Relaxed structures from a DFT study of Ga on Al's site at the threading mixed (a+c) dislocation in AlN (P63mc)

They can include metastable forms and reference structures, such as a clean host or a free molecule. Learned potentials proposed many of the starting structures, and made any amorphous part.

The defect in the dipole's cell (Al335GaN336, charge +1, net moment 1 μB), relaxed in r2SCAN:
672
Lattice="18.421 -18.8895 1.8583 18.7425 18.8895 -2.6399 0 0 9.9566" pbc="T T T"
N 22.891 11.658 -1.55
N 16.705 11.747 -1.479
Al 27.485 7.251 -1.382
N 19.827 11.701 -1.434
N 15.291 14.512 -1.382
Al 25.937 9.859 -1.263
N 18.455 14.424 -1.263
N 21.547 14.378 -1.291
Al 24.433 7.214 -1.069
Al 13.504 9.939 -1.144
Al 26.057 4.587 -1.015
Al 15.114 7.203 -0.997
Al 22.873 9.875 -1
Al 24.458 12.522 -1.023
N 20.373 17.099 -0.99
N 17.285 17.157 -0.989
Al 18.26 7.216 -0.883
Al 21.366 7.205 -0.907
Al 16.655 9.923 -0.944
Al 19.785 9.898 -0.895
Al 15.14 12.659 -0.942
Al 27.88 2.049 -0.755
Al 16.836 4.515 -0.794
Al 19.957 4.52 -0.764
Al 23.032 4.524 -0.831
Al 18.297 12.603 -0.805
Al 21.402 12.571 -0.83
Al 34.482 0.98 -0.67
Al 31.408 1.249 -0.669
Al 24.837 1.857 -0.659
Al 18.68 1.819 -0.573
Al 21.764 1.821 -0.593
Al 16.943 15.334 -0.62
Al 20.059 15.284 -0.59
Al 29.57 -0.469 -0.534
Al 23.584 -0.878 -0.371
Al 26.647 -0.792 -0.38
N 31.862 4.655 -0.317
Al 18.891 18.008 -0.292
Al 25.451 -3.562 -0.097
Al 9.436 0.452 -0.077
Al 33.42 3.703 -0.109
N 30.472 -4.289 0.014
Al 6.545 0.775 0.047
N 7.095 4.415 -0.017
Ga 28.66 -3.463 0.127
Al 3.486 0.864 0.051
Al 27.191 -6.252 0.198
Al 13.18 -3.683 0.236
N 8.84 7.104 0.307
Al 5.43 3.536 0.383
N 29.002 4.642 0.389
N 10.376 4.271 0.482
N 27.452 7.245 0.499
N 10.413 9.923 0.468
Al 30.373 -6.144 0.569
N 8.715 -4.667 0.632
Al 8.62 3.433 0.6
N 25.902 9.877 0.622
Al 11.769 -6.37 0.712
Al 7.199 6.208 0.702
N 11.969 7.119 0.659
N 7.171 -7.277 0.792
Al 30.573 3.855 0.771
N 24.419 7.21 0.818
N 13.525 9.948 0.773
N 32.611 -1.581 0.877
N 26.065 4.559 0.867
Al 29.03 6.41 0.931
N 15.129 7.194 0.916
N 22.852 9.888 0.892
N 24.411 12.558 0.865
Al 10.257 -9.013 0.986
Al 10.271 -3.875 1
N 13.681 4.411 0.967
Al 10.366 6.124 1.047
N 18.271 7.21 1.021
N 21.368 7.202 0.989
N 16.664 9.929 0.963
N 19.779 9.907 1.005
N 15.155 12.678 0.968
Al 32.208 -3.42 1.074
N 27.93 1.968 1.129
N 16.858 4.495 1.114
N 19.977 4.506 1.137
N 23.049 4.509 1.062
Al 27.476 9.01 1.056
N 18.284 12.624 1.098
N 21.37 12.597 1.066
Al 8.743 -6.413 1.204
N 5.814 -4.577 1.161
N 34.482 1.036 1.234
N 31.407 1.396 1.216
N 24.87 1.826 1.238
Al 11.942 8.973 1.204
N 29.548 -0.534 1.332
N 12.501 1.609 1.329
N 15.608 1.761 1.317
N 18.705 1.801 1.33
N 21.792 1.803 1.307
Al 25.984 6.352 1.332
N 20.009 15.32 1.311
N 16.904 15.361 1.285
Al 27.633 3.76 1.438
Al 13.559 6.257 1.422
Al 24.409 8.988 1.378
Al 13.524 11.78 1.368
N 7.786 -1.97 1.493
N 20.53 -0.908 1.54
N 23.612 -0.899 1.528
N 26.673 -0.838 1.514
Al 12.164 3.437 1.543
Al 15.08 9.022 1.463
Al 22.907 11.653 1.538
N 4.714 -1.838 1.595
N 11.315 -1.336 1.63
N 14.352 -0.998 1.637
N 17.443 -0.92 1.573
Al 34.25 -0.802 1.578
Al 16.716 6.314 1.601
Al 19.84 6.313 1.639
Al 22.928 6.309 1.554
Al 18.222 9.015 1.582
Al 21.331 8.992 1.555
Al 16.692 11.729 1.591
Al 19.826 11.689 1.645
N 18.842 18.049 1.606
N 22.32 -14.388 1.706
N 19.203 -14.339 1.718
Al 7.378 -3.751 1.724
N 22.354 -3.618 1.743
Al 31.309 -0.517 1.733
Al 15.324 3.581 1.721
Al 24.613 3.636 1.658
Al 15.263 14.459 1.679
N 19.251 -3.615 1.76
N 25.492 -3.591 1.812
N 9.41 0.484 1.787
Al 18.452 3.614 1.781
Al 21.549 3.613 1.761
N 33.392 3.787 1.76
Al 18.437 14.393 1.811
Al 21.535 14.356 1.792
Al 18.829 -17.982 1.929
N 16.151 -14.269 1.877
N 20.935 -11.685 1.871
N 24.083 -11.734 1.932
N 22.555 -9.018 1.939
N 20.947 -6.316 1.882
N 24.074 -6.319 1.924
N 16.179 -3.636 1.868
N 6.553 0.815 1.937
N 3.502 0.894 1.95
Al 23.369 0.918 1.949
Al 26.462 0.994 1.886
Al 29.547 1.356 1.899
N 17.839 -11.643 1.97
N 19.436 -8.99 1.961
N 17.849 -6.308 1.965
Al 4.385 -3.647 1.972
Al 14.128 0.832 2.012
Al 17.198 0.897 1.995
Al 20.282 0.906 1.982
Al 33.043 2.007 2.012
N 16.347 -8.98 2.134
N 25.701 -9.025 2.064
N 27.225 -6.258 2.107
N 13.154 -3.762 2.103
N 28.69 -3.476 2.078
Al 17.274 17.117 2.083
Al 20.352 17.07 2.085
Al 20.731 -15.299 2.205
N 14.77 -11.613 2.25
N 14.783 -6.343 2.188
Al 19.021 -1.803 2.214
Al 22.105 -1.801 2.193
Al 25.195 -1.764 2.206
Al 28.287 -1.635 2.204
Al 11.171 0.52 2.174
Al 17.665 -15.259 2.285
Al 15.949 -1.825 2.286
Al 9.478 -1.482 2.328
Al 6.334 -1.02 2.272
Al 3.231 -0.927 2.323
N 5.451 3.571 2.29
Al 19.379 -12.58 2.447
Al 22.477 -12.617 2.422
Al 20.821 -4.506 2.384
Al 23.942 -4.497 2.409
Al 12.897 -1.971 2.395
Al 20.989 -9.901 2.513
N 13.273 -8.976 2.454
Al 19.411 -7.197 2.528
Al 22.513 -7.21 2.5
N 30.414 -6.134 2.488
Al 17.745 -4.505 2.458
N 8.633 3.436 2.489
N 30.453 3.685 2.542
Al 16.327 -12.532 2.64
Al 17.908 -9.875 2.62
Al 24.11 -9.93 2.56
Al 25.652 -7.196 2.609
N 11.719 -6.347 2.591
Al 27.117 -4.419 2.57
Al 8.187 1.592 2.645
Al 5.105 1.741 2.648
Al 2.021 1.8 2.647
N 7.227 6.227 2.611
N 11.733 -11.602 2.686
Al 16.35 -7.201 2.696
Al 14.721 -4.551 2.656
Al 27.251 -9.945 2.757
N 10.145 -3.667 2.772
Al 31.989 4.608 2.829
N 28.979 6.341 2.812
Al 14.846 -9.853 2.884
N 10.21 -9 2.867
Al 28.805 -7.12 2.876
N 27.433 8.971 2.94
Al 13.302 -12.488 3.046
Al 13.301 -7.207 3.015
N 32.17 -3.419 2.963
Al 7.1 4.375 3.046
N 10.422 6.127 2.969
N 8.689 -6.367 3.083
Al 11.705 -4.556 3.105
Al 30.442 -4.301 3.08
N 11.976 8.964 3.121
N 25.939 6.314 3.216
Al 11.796 -9.85 3.277
N 27.564 3.696 3.318
N 13.587 6.244 3.333
N 24.374 8.967 3.267
N 13.546 11.796 3.285
N 12.145 3.449 3.435
N 22.894 6.283 3.449
Al 8.811 7.089 3.368
N 15.096 9.022 3.374
N 22.891 11.657 3.428
Al 10.265 -7.248 3.455
N 34.213 -0.765 3.47
N 24.565 3.596 3.55
Al 29.158 4.605 3.501
N 16.713 6.302 3.506
N 19.819 6.296 3.539
N 18.22 9.015 3.486
N 21.314 8.985 3.452
Al 10.385 9.913 3.531
N 16.703 11.75 3.5
N 19.826 11.702 3.545
N 7.279 -3.668 3.59
N 31.291 -0.517 3.604
N 15.303 3.561 3.628
Al 10.425 4.298 3.568
Al 27.5 7.23 3.593
N 15.287 14.518 3.596
Al 8.833 -4.627 3.749
N 18.421 3.589 3.685
N 21.509 3.582 3.66
Al 11.951 7.127 3.719
Al 25.941 9.853 3.715
N 18.454 14.426 3.716
N 21.547 14.379 3.687
N 18.84 -17.949 3.83
N 23.324 0.881 3.85
N 26.418 0.956 3.786
N 29.499 1.305 3.778
Al 13.502 9.943 3.833
Al 7.219 -7.258 3.89
N 4.318 -3.602 3.864
Al 32.627 -1.657 3.942
N 14.102 0.797 3.907
N 17.164 0.863 3.895
N 20.241 0.873 3.883
N 33.023 2.048 3.889
Al 24.437 7.212 3.91
N 11.152 0.551 4.05
Al 13.658 4.452 4.028
Al 26.073 4.589 3.96
Al 15.114 7.204 3.981
Al 16.655 9.924 4.034
Al 22.874 9.875 3.979
Al 24.459 12.52 3.955
Al 15.137 12.662 4.036
N 20.372 17.1 3.988
N 17.281 17.163 3.989
N 20.745 -15.271 4.107
N 18.981 -1.836 4.114
N 22.069 -1.833 4.094
N 25.164 -1.8 4.107
N 28.248 -1.684 4.103
Al 23.038 4.523 4.146
Al 18.26 7.217 4.095
Al 21.368 7.205 4.072
Al 19.785 9.899 4.083
Al 21.402 12.571 4.148
N 17.667 -15.229 4.179
N 15.908 -1.865 4.182
N 9.422 -1.381 4.23
N 6.275 -0.967 4.175
N 3.175 -0.882 4.223
Al 31.372 1.275 4.217
Al 27.873 2.027 4.219
Al 16.836 4.515 4.184
Al 19.959 4.52 4.215
Al 18.296 12.604 4.174
N 19.376 -12.561 4.343
N 22.489 -12.594 4.325
Al 5.828 -4.599 4.258
N 20.792 -4.528 4.284
N 23.927 -4.518 4.316
N 12.879 -2.026 4.275
Al 34.478 0.975 4.308
Al 24.835 1.854 4.317
N 20.983 -9.893 4.413
N 19.386 -7.207 4.425
N 22.505 -7.217 4.404
N 17.703 -4.534 4.352
Al 29.569 -0.494 4.428
Al 12.502 1.674 4.4
Al 15.59 1.791 4.392
Al 18.68 1.819 4.405
Al 21.764 1.821 4.385
Al 16.943 15.337 4.358
Al 20.059 15.284 4.388
N 16.308 -12.511 4.524
N 17.885 -9.87 4.512
N 24.121 -9.923 4.467
N 25.664 -7.206 4.522
N 14.66 -4.589 4.54
N 27.119 -4.446 4.483
N 8.134 1.655 4.536
N 1.972 1.841 4.547
N 5.06 1.788 4.548
Al 17.363 -17.039 4.557
N 16.306 -7.216 4.585
Al 7.734 -2.044 4.591
Al 20.505 -0.89 4.617
Al 23.585 -0.878 4.606
Al 26.65 -0.799 4.595
N 27.28 -9.952 4.674
Al 4.686 -1.87 4.672
Al 11.286 -1.215 4.725
Al 14.338 -0.955 4.712
Al 17.424 -0.896 4.651
N 31.889 4.654 4.691
Al 18.891 18.009 4.687
Al 19.249 -14.371 4.801
Al 22.346 -14.417 4.78
N 14.806 -9.863 4.769
N 28.839 -7.13 4.794
Al 19.236 -3.597 4.839
Al 22.329 -3.6 4.816
N 13.26 -12.51 4.923
Al 20.952 -11.697 4.949
N 13.243 -7.239 4.899
Al 25.456 -3.565 4.881
Al 9.436 0.452 4.902
Al 33.444 3.708 4.872
Al 16.222 -14.307 4.965
Al 24.079 -11.747 5.001
Al 19.448 -8.987 5.042
Al 22.55 -9.016 5.013
Al 17.854 -6.294 5.049
Al 20.938 -6.304 4.959
Al 24.053 -6.306 4.997
N 11.621 -4.638 4.974
N 30.404 -4.273 4.976
Al 16.176 -3.609 4.953
Al 6.545 0.775 5.026
Al 3.486 0.864 5.03
N 7.095 4.416 4.961
Al 17.879 -11.655 5.057
Al 25.68 -9.027 5.131
Al 28.649 -3.468 5.1
N 11.747 -9.884 5.158
Al 16.377 -8.975 5.222
Al 27.193 -6.251 5.176
Al 13.179 -3.684 5.214
Al 14.834 -11.627 5.342
N 10.207 -7.285 5.335
Al 14.803 -6.321 5.283
N 8.84 7.104 5.285
Al 5.431 3.536 5.361
N 29.087 4.549 5.405
N 10.413 9.925 5.447
Al 13.317 -8.984 5.55
Al 30.363 -6.128 5.539
N 10.376 4.272 5.46
N 27.471 7.218 5.472
N 8.715 -4.671 5.61
Al 8.62 3.433 5.578
N 11.969 7.12 5.637
N 25.909 9.868 5.6
Al 11.77 -6.375 5.691
Al 30.677 3.606 5.69
Al 7.199 6.208 5.68
N 13.524 9.95 5.75
Al 11.802 -11.623 5.786
N 7.173 -7.281 5.772
N 26.077 4.554 5.839
N 24.427 7.206 5.797
N 24.413 12.554 5.843
N 32.614 -1.567 5.855
N 13.681 4.412 5.946
Al 29.054 6.365 5.892
N 15.129 7.195 5.894
N 16.664 9.93 5.942
N 22.855 9.886 5.871
N 15.153 12.682 5.946
Al 10.261 -9.022 5.965
Al 10.271 -3.879 5.978
Al 32.203 -3.417 6.046
N 23.053 4.508 6.039
Al 10.366 6.125 6.025
N 18.271 7.211 5.999
N 21.37 7.201 5.967
Al 27.483 8.992 6.027
N 19.78 9.907 5.983
N 21.371 12.596 6.044
N 5.814 -4.578 6.139
N 31.295 1.632 6.113
N 27.912 1.94 6.106
N 16.858 4.496 6.092
N 19.979 4.507 6.115
N 18.283 12.624 6.076
Al 8.744 -6.418 6.183
N 34.452 1.043 6.22
N 24.863 1.827 6.217
Al 11.942 8.974 6.182
N 29.562 -0.533 6.306
N 12.501 1.609 6.308
N 15.608 1.761 6.296
N 18.704 1.801 6.308
N 21.79 1.804 6.286
Al 25.993 6.345 6.309
Al 13.523 11.783 6.345
N 20.009 15.32 6.289
N 16.903 15.364 6.262
Al 27.634 3.73 6.406
Al 13.559 6.258 6.4
Al 15.079 9.023 6.441
Al 24.412 8.984 6.356
N 17.313 -16.999 6.457
N 7.786 -1.971 6.471
N 20.529 -0.907 6.518
N 23.61 -0.898 6.506
N 26.665 -0.832 6.489
Al 12.164 3.437 6.521
Al 22.931 6.308 6.531
Al 21.333 8.992 6.533
Al 22.909 11.652 6.516
N 4.713 -1.838 6.573
N 11.315 -1.336 6.609
N 14.352 -0.998 6.615
N 17.442 -0.92 6.552
Al 34.251 -0.798 6.565
Al 24.618 3.637 6.635
Al 16.717 6.315 6.579
Al 19.841 6.313 6.617
Al 18.222 9.015 6.56
Al 16.692 11.73 6.569
Al 19.826 11.689 6.623
N 18.842 18.05 6.585
N 22.322 -14.388 6.684
N 19.208 -14.339 6.697
Al 7.378 -3.753 6.702
N 19.25 -3.615 6.739
N 22.352 -3.618 6.721
Al 31.304 -0.559 6.715
Al 15.324 3.582 6.699
Al 21.55 3.613 6.739
Al 15.261 14.463 6.658
N 20.936 -11.685 6.849
N 16.178 -3.636 6.846
N 25.482 -3.589 6.787
N 9.41 0.483 6.765
Al 18.452 3.614 6.759
N 33.381 3.807 6.757
Al 18.436 14.394 6.789
Al 21.535 14.355 6.77
Al 18.829 -17.984 6.907
N 16.164 -14.267 6.851
N 24.083 -11.734 6.91
N 17.84 -11.642 6.948
N 19.436 -8.99 6.939
N 22.555 -9.018 6.917
N 17.848 -6.308 6.943
N 20.946 -6.316 6.86
N 24.073 -6.319 6.903
Al 4.385 -3.647 6.95
N 6.552 0.815 6.916
N 3.499 0.894 6.928
Al 23.364 0.919 6.927
Al 26.443 0.991 6.871
Al 29.493 1.294 6.863
N 25.7 -9.025 7.042
N 28.664 -3.465 6.995
Al 14.128 0.832 6.99
Al 17.198 0.897 6.973
Al 20.28 0.906 6.96
Al 33.024 2.03 6.99
N 16.347 -8.98 7.111
N 27.224 -6.26 7.083
N 13.154 -3.762 7.082
Al 17.275 17.117 7.065
Al 20.353 17.07 7.064
Al 20.733 -15.299 7.183
N 14.77 -11.612 7.226
N 14.781 -6.344 7.167
Al 19.02 -1.803 7.193
Al 22.103 -1.801 7.17
Al 25.191 -1.765 7.183
Al 28.274 -1.634 7.162
Al 6.335 -1.021 7.25
Al 11.17 0.52 7.153
Al 17.672 -15.26 7.259
Al 15.948 -1.825 7.264
Al 9.479 -1.484 7.306
Al 3.231 -0.928 7.301
N 5.45 3.571 7.268
Al 19.38 -12.579 7.425
Al 22.478 -12.617 7.401
N 13.27 -8.978 7.433
Al 17.745 -4.505 7.436
Al 20.82 -4.506 7.362
Al 23.938 -4.497 7.388
Al 12.897 -1.971 7.373
Al 20.989 -9.901 7.491
Al 24.11 -9.929 7.538
Al 19.411 -7.197 7.506
Al 22.513 -7.21 7.479
N 30.411 -6.122 7.464
Al 27.114 -4.414 7.525
N 8.632 3.435 7.468
N 30.373 3.879 7.465
Al 16.327 -12.53 7.615
Al 17.908 -9.875 7.597
Al 25.652 -7.196 7.587
N 11.718 -6.348 7.57
Al 14.721 -4.552 7.634
Al 8.187 1.592 7.623
Al 5.104 1.741 7.627
Al 2.019 1.8 7.626
N 7.227 6.227 7.589
N 11.735 -11.611 7.662
Al 27.251 -9.944 7.735
Al 16.35 -7.2 7.674
N 10.144 -3.668 7.749
N 10.212 -9.005 7.845
Al 32.001 4.702 7.778
N 28.963 6.377 7.774
Al 14.846 -9.854 7.86
Al 28.804 -7.116 7.852
N 32.166 -3.408 7.932
N 10.422 6.127 7.947
N 27.428 8.982 7.913
Al 13.302 -12.498 8.016
Al 13.3 -7.209 7.993
Al 7.1 4.375 8.024
N 8.69 -6.369 8.061
Al 11.704 -4.557 8.083
Al 30.447 -4.298 8.069
N 11.977 8.964 8.099
N 25.937 6.315 8.197
N 24.373 8.968 8.245
Al 11.795 -9.859 8.254
N 27.526 3.685 8.268
N 13.587 6.244 8.311
Al 8.811 7.089 8.346
N 13.552 11.788 8.262
Al 10.265 -7.252 8.433
N 12.145 3.449 8.414
N 22.892 6.283 8.426
N 15.098 9.02 8.352
N 21.313 8.985 8.43
N 34.214 -0.762 8.454
N 24.555 3.596 8.528
Al 10.424 4.298 8.546
Al 29.04 4.677 8.506
N 16.713 6.301 8.484
N 19.818 6.296 8.517
N 18.22 9.014 8.464
Al 10.385 9.913 8.508
N 7.279 -3.67 8.568
N 31.299 -0.499 8.563
N 15.303 3.561 8.606
N 21.506 3.581 8.638
Al 8.834 -4.629 8.727
N 18.421 3.589 8.663
Al 11.951 7.126 8.697
N 18.832 -17.948 8.809
N 4.318 -3.603 8.842
N 23.327 0.881 8.828
N 26.428 0.963 8.771
N 29.548 1.375 8.754
Al 7.222 -7.264 8.867
Al 32.629 -1.653 8.932
N 14.102 0.798 8.885
N 17.164 0.864 8.873
N 20.242 0.873 8.861
N 33.007 2.052 8.863
N 28.244 -1.629 9.039
N 11.152 0.551 9.028
Al 13.658 4.452 9.007
N 20.743 -15.272 9.086
N 18.981 -1.836 9.092
N 22.068 -1.833 9.072
N 25.164 -1.797 9.085
N 17.66 -15.226 9.156
Al 5.829 -4.601 9.235
N 15.908 -1.864 9.16
N 9.422 -1.382 9.209
N 6.276 -0.968 9.153
N 3.175 -0.882 9.202
N 19.375 -12.561 9.321
N 22.488 -12.595 9.303
N 17.704 -4.532 9.33
N 20.792 -4.528 9.262
N 23.924 -4.517 9.296
N 12.879 -2.025 9.253
N 20.983 -9.893 9.391
N 24.121 -9.923 9.446
N 19.387 -7.206 9.403
N 22.505 -7.217 9.383
N 27.092 -4.459 9.436
Al 12.502 1.674 9.378
Al 15.59 1.791 9.37
Al 17.357 -17.035 9.536
N 16.307 -12.505 9.503
N 17.885 -9.868 9.49
N 25.664 -7.207 9.5
N 14.66 -4.586 9.518
N 8.134 1.655 9.514
N 1.972 1.842 9.525
N 5.06 1.787 9.526
N 16.308 -7.211 9.562
Al 7.735 -2.045 9.569
Al 17.424 -0.895 9.629
Al 20.505 -0.89 9.595
N 27.28 -9.951 9.652
N 14.81 -9.847 9.746
Al 4.686 -1.871 9.65
Al 11.287 -1.215 9.703
Al 14.339 -0.955 9.69
Al 19.247 -14.371 9.779
Al 22.345 -14.417 9.758
N 28.841 -7.126 9.772
Al 19.236 -3.596 9.817
Al 22.328 -3.6 9.795
N 13.261 -12.45 9.896
Al 20.952 -11.698 9.927
N 13.243 -7.233 9.877
Al 20.938 -6.303 9.938
Al 16.177 -3.607 9.931
Al 16.224 -14.298 9.951
Al 17.881 -11.653 10.035
Al 24.079 -11.748 9.979
Al 19.449 -8.986 10.021
Al 22.55 -9.016 9.991
Al 17.855 -6.292 10.027
Al 24.053 -6.306 9.975
N 11.62 -4.634 9.952
N 11.744 -9.868 10.136
Al 25.68 -9.028 10.109
Al 16.381 -8.968 10.201
Al 14.844 -11.604 10.321
N 10.206 -7.278 10.313
Al 14.805 -6.317 10.26
Al 13.318 -8.976 10.527
Al 11.79 -11.6 10.765
N 17.312 -16.996 11.431
